Relaxed structures: CsKS

In CsKS, every S atom was replaced by Se or Te. Each began in the structure of CsKS, and the atoms and the lattice relaxed within its symmetry.

CsKS (P4/nmm), relaxed in PBEsol (Quantum ESPRESSO):
{"group": "P4/nmm", "origin": 2, "cell": {"a": 5.024, "c": 8.16}, "sites": [["Cs", "2c", 0.25, 0.25, 0.6358], ["K", "2a", 0.25, 0.75, 0], ["S", "2c", 0.25, 0.25, 0.2257]]}

CsKSe (P4/nmm), relaxed in PBEsol (Quantum ESPRESSO):
{"group": "P4/nmm", "origin": 2, "cell": {"a": 5.183, "c": 8.504}, "sites": [["Cs", "2c", 0.25, 0.25, 0.6379], ["K", "2a", 0.25, 0.75, 0], ["Se", "2c", 0.25, 0.25, 0.2276]]}

CsKSe (P4/nmm), held on the lattice of CsKS, relaxed in HSE06 (VASP):
{"group": "P4/nmm", "origin": 2, "cell": {"a": 5.142, "c": 8.278}, "sites": [["Cs", "2c", 0.25, 0.25, 0.6424], ["K", "2a", 0.25, 0.75, 0], ["Se", "2c", 0.25, 0.25, 0.2286]]}

CsKSe (P4/nmm), held on the lattice of CsKS, relaxed in PBEsol (Quantum ESPRESSO):
{"group": "P4/nmm", "origin": 2, "cell": {"a": 5.024, "c": 8.16}, "sites": [["Cs", "2c", 0.25, 0.25, 0.6424], ["K", "2a", 0.25, 0.75, 0], ["Se", "2c", 0.25, 0.25, 0.2312]]}

CsKSe (P4/nmm), held on the lattice of CsKS, relaxed in r2SCAN (VASP):
{"group": "P4/nmm", "origin": 2, "cell": {"a": 5.124, "c": 8.251}, "sites": [["Cs", "2c", 0.25, 0.25, 0.6442], ["K", "2a", 0.25, 0.75, 0], ["Se", "2c", 0.25, 0.25, 0.2281]]}
